Relaxed surfaces of VCrC (P21212)

Miller indices refer to the conventional cell with roughly a = 4.4 Å, b = 4.9 Å, c = 5.7 Å. A slab's termination, or an adsorbate's site, needn't be the most stable one. Unless it was free, the lattice is the bulk crystal's, which may come from another functional.

A (111) slab (16 C, 16 Cr and 16 V atoms, net moment 6.9 μB), relaxed in r2SCAN with the first 20 atoms held:
48
Lattice="6.6097 0 0 -2.9281 6.5382 0 0 0 25.6473" pbc="T T F"
Cr -0.267 4.304 10.825
C 5.856 0.941 11.035
C 4.392 4.266 11.067
Cr 2.442 4.074 11.22
V 4.526 2.349 11.641
C 1.087 5.417 11.737
C 2.551 2.198 11.767
V 0.576 2.163 11.961
V 2.579 0.206 12.166
V 2.524 6.445 12.681
Cr -2.143 4.797 12.967
Cr 0.636 4.524 13.435
Cr 2.661 2.648 13.668
C 0.711 2.61 13.911
C -0.753 5.823 13.878
Cr 5.37 2.418 14.064
V 0.845 0.693 14.484
C 5.48 0.542 14.61
C 4.016 3.761 14.581
V 3.505 0.507 14.804
Cr 1.461 1.606 7.261
Cr 4.269 1.26 7.857
C 2.945 2.718 8.045
C 1.477 5.834 8.064
Cr 3.401 5.965 8.13
Cr -0.471 5.732 8.446
C -0.385 3.791 8.759
V 1.589 4.021 8.779
C 1.104 0.576 8.903
V 4.276 3.775 9.116
V -0.335 1.892 9.353
V 2.508 1.616 9.824
Cr 1.537 6.443 10.116
Cr -2.287 6.181 10.613
V 2.597 5.099 15.039
V -1.144 4.789 15.522
Cr 0.797 3.118 15.832
Cr 3.583 2.88 16.28
Cr 5.571 1.011 16.515
C 2.183 4.186 16.753
Cr 1.713 0.745 16.855
C 3.659 1.031 16.916
V 0.809 5.607 17.186
V 3.555 5.396 17.535
C 0.31 1.929 17.605
C -1.104 5.459 17.592
V -1 3.458 17.685
V 1.783 3.042 18.248

A (111) slab (32 C, 32 Cr and 32 V atoms, net moment 14 μB), relaxed in r2SCAN with the first 40 atoms held:
96
Lattice="6.6097 0 0 0.7534 13.0764 0 0 0 25.9336" pbc="T T F"
C 5.856 0.941 11.035
C 2.928 7.479 11.035
C 4.392 4.266 11.067
C 1.464 10.804 11.067
Cr 2.442 4.074 11.22
Cr 6.123 10.612 11.22
V 4.526 2.349 11.641
V 1.598 8.887 11.641
C 1.087 5.417 11.737
C 4.769 11.955 11.737
C 2.551 2.198 11.767
C 6.233 8.737 11.767
V 0.576 2.163 11.961
V 4.258 8.701 11.961
V 2.579 0.206 12.166
V 6.26 6.744 12.166
V 2.524 6.445 12.681
V 6.206 12.983 12.681
Cr 4.467 4.797 12.967
Cr 1.539 11.335 12.967
Cr 0.636 4.524 13.435
Cr 4.318 11.062 13.435
Cr 2.661 2.648 13.668
Cr 6.343 9.186 13.668
C 0.711 2.61 13.911
C 5.856 5.823 13.878
C 4.392 9.148 13.911
C 2.928 12.362 13.878
Cr 5.37 2.418 14.064
Cr 2.442 8.956 14.064
V 0.845 0.693 14.484
V 4.526 7.231 14.484
C 5.48 0.542 14.61
C 4.016 3.761 14.581
C 2.551 7.081 14.61
C 1.087 10.299 14.581
V 3.505 0.507 14.804
V 0.576 7.045 14.804
V 2.579 5.088 15.01
V 6.26 11.626 15.01
Cr 1.469 1.592 7.261
Cr 4.285 1.256 7.837
Cr 1.3 7.797 7.925
C 2.945 2.714 8.04
C 1.437 5.824 8.088
C 5.18 12.363 8.072
Cr 7.101 12.507 8.132
Cr 3.386 5.95 8.204
C 6.699 9.275 8.191
Cr 3.233 12.284 8.446
Cr 6.129 5.715 8.601
C 6.22 3.77 8.769
V 1.575 4.002 8.772
C 4.784 7.135 8.816
C 3.324 10.335 8.786
V 5.283 10.541 8.764
C 1.109 0.579 8.912
V 4.272 3.75 9.127
V 1.389 10.345 9.129
V 3.385 8.422 9.345
V 6.275 1.892 9.362
V 2.518 1.607 9.827
V 6.116 8.184 9.769
Cr 1.54 6.436 10.12
Cr 5.224 12.974 10.117
Cr 4.32 6.174 10.624
Cr 1.403 12.727 10.626
Cr 6.339 4.334 10.812
Cr 3.437 10.836 10.83
V 5.461 4.791 15.532
V 2.528 11.336 15.529
Cr 0.818 3.125 15.805
Cr 4.475 9.663 15.821
Cr 3.603 2.872 16.284
Cr 0.652 9.422 16.28
Cr 5.602 1.03 16.485
Cr 2.657 7.545 16.506
C 2.199 4.185 16.747
C 5.868 10.733 16.726
C 3.666 0.946 16.775
Cr 1.701 0.77 16.901
Cr 5.413 7.321 16.857
C 0.756 7.574 16.905
V 0.815 5.61 17.196
V 4.455 12.088 17.232
V 3.562 5.419 17.503
C 0.294 1.964 17.592
C 5.508 5.506 17.588
C 3.988 8.485 17.598
V 7.199 11.949 17.562
C 2.535 12.006 17.6
V 5.615 3.51 17.709
V 2.667 10.009 17.691
V 5.408 9.653 18.24
V 1.708 3.126 18.264
Cr 3.893 1.643 18.675

A (101) slab (24 C, 24 Cr and 24 V atoms), relaxed in r2SCAN:
72
Lattice="7.164 0 0 -0.0131 9.8754 0 0 0 24.1275" pbc="T T F"
Cr 0.533 0.862 7.2
Cr 0.526 5.8 7.2
V 5.029 3.844 7.432
V 5.022 8.781 7.432
C 7.071 2.704 7.85
C 7.065 7.641 7.85
C 3.662 2.449 8
C 3.655 7.386 8
V 1.812 3.277 8.152
V 1.805 8.214 8.152
Cr 5.469 1.667 8.373
Cr 5.462 6.604 8.373
C 1.24 0.055 8.919
C 1.234 4.992 8.919
V 3.039 0.908 9.06
Cr 6.639 4.138 9.149
C 4.787 4.913 9.074
V 3.032 5.846 9.06
Cr 6.632 9.076 9.149
C 4.78 9.85 9.074
V 0.529 1.72 9.799
V 0.523 6.658 9.799
Cr 4.051 3.31 9.897
Cr 4.045 8.248 9.897
V 1.758 4.088 10.722
V 1.751 9.026 10.722
Cr 5.216 0.857 10.806
Cr 5.209 5.794 10.806
Cr 2.727 1.617 11.555
C 0.971 2.478 11.6
C 4.49 2.486 11.614
V 6.309 3.331 11.579
Cr 2.72 6.555 11.555
C 0.964 7.416 11.6
C 4.483 7.424 11.614
V 6.303 8.269 11.579
C 2.108 0.02 12.503
C 5.632 0.007 12.521
C 5.626 4.944 12.521
C 2.102 4.958 12.503
V 0.292 0.863 12.55
Cr 3.867 4.083 12.551
V 0.286 5.801 12.55
Cr 3.861 9.021 12.551
Cr 1.38 3.328 13.318
Cr 1.373 8.266 13.318
V 4.836 1.618 13.396
V 4.83 6.556 13.396
Cr 2.559 0.837 14.228
Cr 2.553 5.775 14.228
V 6.057 4.194 14.331
V 6.051 9.132 14.331
Cr 7.116 1.678 14.972
Cr 7.109 6.616 14.972
C 1.804 2.441 15.051
V 3.552 3.373 15.08
C 1.797 7.378 15.051
V 3.546 8.31 15.08
C 5.352 2.521 15.197
C 5.345 7.459 15.197
Cr 1.122 4.138 15.742
Cr 1.115 9.076 15.742
V 4.783 0.812 15.982
V 4.777 5.75 15.982
C 2.93 4.916 16.134
C 2.923 9.854 16.134
C 6.688 0.24 16.272
C 6.682 5.178 16.272
V 1.559 1.367 16.695
V 1.552 6.305 16.695
Cr 6.036 3.346 16.921
Cr 6.029 8.284 16.921

A (120) slab (40 C, 40 Cr and 40 V atoms), relaxed in r2SCAN with the first 44 atoms held:
120
Lattice="11.2997 0 0 5.6499 10.0895 0 0 0 25.3381" pbc="T T F"
Cr 3.576 3.809 10.71
Cr 9.226 3.809 10.71
Cr 7.722 8.807 10.739
Cr 13.372 8.807 10.739
V 10.506 8.907 10.701
V 16.156 8.907 10.701
V 6.443 3.725 10.772
V 12.093 3.725 10.772
C 2.161 0.487 11.591
C 7.811 0.487 11.591
C 6.377 5.531 11.591
C 12.027 5.531 11.591
Cr 2.072 2.256 12.444
Cr 7.722 2.256 12.444
V 6.443 7.338 12.41
V 12.093 7.338 12.41
V 4.856 2.156 12.482
V 10.506 2.156 12.482
Cr 9.226 7.254 12.472
Cr 14.876 7.254 12.472
C 3.493 3.611 12.669
C 9.143 3.611 12.669
C 4.922 8.655 12.669
C 10.572 8.655 12.669
Cr 7.722 4.966 12.895
Cr 13.372 4.966 12.895
V 4.856 5.066 12.856
V 10.506 5.066 12.856
V 6.443 9.973 12.928
V 12.093 9.973 12.928
Cr 9.226 10.057 12.866
Cr 14.876 10.057 12.866
C 6.377 1.69 13.747
C 12.027 1.69 13.747
C 7.811 6.735 13.747
C 13.461 6.735 13.747
Cr 3.576 3.412 14.628
Cr 9.226 3.412 14.628
V 6.443 3.497 14.566
V 12.093 3.497 14.566
V 4.856 8.404 14.637
V 10.506 8.404 14.637
Cr 7.722 8.504 14.599
Cr 13.372 8.504 14.599
C 7.928 8.14 7.458
C 13.578 8.14 7.458
C 3.564 1.259 8.12
C 9.214 1.259 8.12
Cr 3.628 4.876 8.166
V 6.33 4.878 8.243
Cr 9.278 4.876 8.166
V 11.98 4.878 8.243
C 4.975 6.326 8.176
C 10.625 6.326 8.176
Cr 7.836 9.903 8.188
Cr 13.486 9.903 8.188
V 10.51 9.882 8.307
V 16.16 9.882 8.307
V 4.901 2.621 8.573
V 10.551 2.621 8.573
V 6.512 7.55 8.594
V 12.162 7.55 8.594
Cr 9.33 7.689 8.555
Cr 14.98 7.689 8.555
Cr 2.147 2.488 8.675
Cr 7.796 2.488 8.675
C 7.814 4.339 9.401
C 13.464 4.339 9.401
C 6.391 9.348 9.418
C 12.041 9.348 9.418
Cr 3.567 1 10.298
Cr 9.217 1 10.298
V 0.769 1.06 10.266
V 6.419 1.06 10.266
V 4.908 6.018 10.287
V 10.558 6.018 10.287
Cr 7.738 6.09 10.317
Cr 13.387 6.09 10.317
C 4.919 2.405 10.509
C 10.569 2.405 10.509
C 9.154 7.446 10.497
C 14.803 7.446 10.497
C 4.926 4.804 14.83
C 10.576 4.804 14.83
C 9.145 9.866 14.824
C 14.794 9.866 14.824
Cr 2.093 1.132 15.037
Cr 7.743 1.132 15.037
V 4.954 1.148 15.055
V 10.604 1.148 15.055
V 6.42 6.133 15.066
V 12.07 6.133 15.066
Cr 3.553 6.205 15.052
Cr 9.203 6.205 15.052
C 2.151 2.917 15.909
C 7.801 2.917 15.909
C 6.381 7.956 15.911
C 12.031 7.956 15.911
V 6.436 9.807 16.613
V 12.086 9.807 16.613
V 4.87 4.578 16.811
V 10.519 4.578 16.811
Cr 7.7 4.661 16.767
Cr 13.35 4.661 16.767
Cr 9.24 9.64 16.785
Cr 14.889 9.64 16.785
Cr 3.665 2.33 17.012
Cr 9.315 2.33 17.012
V 4.909 7.316 17.061
V 10.559 7.316 17.061
Cr 7.893 7.433 17.068
Cr 13.543 7.433 17.068
C 5.014 0.918 17.202
C 10.664 0.918 17.202
V 6.428 2.348 17.215
V 12.078 2.348 17.215
C 3.497 5.912 17.206
C 9.147 5.912 17.206
C 6.386 4.161 17.906
C 12.036 4.161 17.906

A (112) slab (40 C, 40 Cr and 40 V atoms, net moment 1.3 μB), relaxed in r2SCAN with the first 42 atoms held:
120
Lattice="6.6097 0 0 1.5068 17.347 0 0 0 25.2894" pbc="T T F"
Cr 6.123 3.608 10.638
Cr 6.877 12.282 10.638
V 4.258 1.56 10.711
Cr 1.389 5.804 10.735
V 3.277 7.866 10.651
V 5.011 10.234 10.711
Cr 2.143 14.478 10.735
V 4.031 16.539 10.651
C 4.769 4.707 11.567
C 6.61 6.886 11.579
C 5.522 13.381 11.567
C 7.363 15.56 11.579
V 3.332 5.821 12.407
V 4.086 14.494 12.407
Cr 6.343 1.459 12.483
Cr 1.539 3.719 12.525
Cr 7.096 10.132 12.483
Cr 2.292 12.392 12.525
V 5.28 8.018 12.613
V 6.033 16.691 12.613
C 4.392 1.343 12.7
C 3.305 7.834 12.683
C 5.146 10.017 12.7
C 4.058 16.508 12.683
Cr 2.442 1.112 12.781
V 6.206 5.369 12.795
Cr 3.195 9.785 12.781
V 6.959 14.043 12.795
Cr 4.318 3.308 12.878
V 1.33 7.737 12.854
Cr 5.071 11.981 12.878
V 2.083 16.411 12.854
C 1.087 2.211 13.71
C 2.928 4.39 13.723
C 1.841 10.884 13.71
C 3.682 13.063 13.723
V 6.26 3.324 14.55
Cr 3.415 7.636 14.627
V 7.014 11.998 14.55
Cr 4.168 16.309 14.627
Cr 4.467 1.222 14.668
Cr 5.22 9.896 14.668
C 4.799 1.088 7.455
C 7.288 11.929 7.457
Cr 1.443 0.1 8.212
V 3.364 2.127 8.156
Cr 2.188 8.736 8.215
C 4.037 12.84 8.188
C 3.29 4.1 8.262
C 5.15 6.27 8.25
Cr 7.085 6.346 8.316
V 4.273 10.892 8.329
V 5.997 13.075 8.272
Cr 7.816 15.047 8.346
C 5.862 15.056 8.261
V 5.27 4.303 8.438
V 6.197 1.79 8.482
V 6.832 10.42 8.5
V 2.102 12.614 8.535
V 1.336 3.99 8.599
Cr 3.239 6.026 8.609
Cr 5.076 8.22 8.613
Cr 3.969 14.726 8.633
Cr 5.859 16.987 8.584
C 2.925 0.688 9.404
C 1.862 7.203 9.428
C 3.669 9.371 9.381
C 2.596 15.903 9.417
Cr 3.426 3.954 10.342
V 7.041 8.312 10.293
Cr 4.173 12.678 10.309
V 7.756 17 10.27
Cr 5.235 6.185 10.377
Cr 5.971 14.882 10.375
C 6.24 1.663 10.517
V 1.614 1.839 10.489
C 6.987 10.33 10.523
V 2.359 10.532 10.457
C 2.214 12.521 10.548
C 1.468 3.835 10.556
V 2.338 14.192 14.746
C 6.24 5.342 14.828
V 1.613 5.5 14.795
C 6.975 14.005 14.848
V 2.537 2.865 14.945
Cr 6.117 7.299 14.909
C 1.473 7.519 14.859
Cr 6.865 15.953 14.904
C 2.223 16.181 14.852
Cr 0.646 0.806 15.031
V 4.252 5.196 15.003
Cr 1.395 9.495 15.048
V 3.274 11.55 14.962
V 4.994 13.872 15.033
C 5.838 1.852 15.907
C 4.778 8.391 15.909
C 6.574 10.591 15.888
C 5.504 17.028 15.862
V 3.304 9.552 16.635
V 2.608 0.829 16.755
V 4.461 3.033 16.781
Cr 6.301 5.133 16.762
Cr 1.595 7.35 16.844
V 5.193 11.763 16.779
Cr 7.092 13.813 16.806
Cr 2.243 16.016 16.834
V 5.399 0.323 17.047
V 0.586 2.845 16.954
Cr 2.488 4.749 17.036
Cr 3.149 13.492 17.028
C 2.545 2.809 17.131
C 4.416 4.976 17.123
Cr 4.147 6.94 17.112
V 6.255 9.046 17.075
V 1.336 11.387 17.082
C 3.287 11.48 17.141
C 5.146 13.682 17.126
Cr 4.956 15.629 17.202
C 1.098 5.753 17.761
C 3.566 16.721 17.893
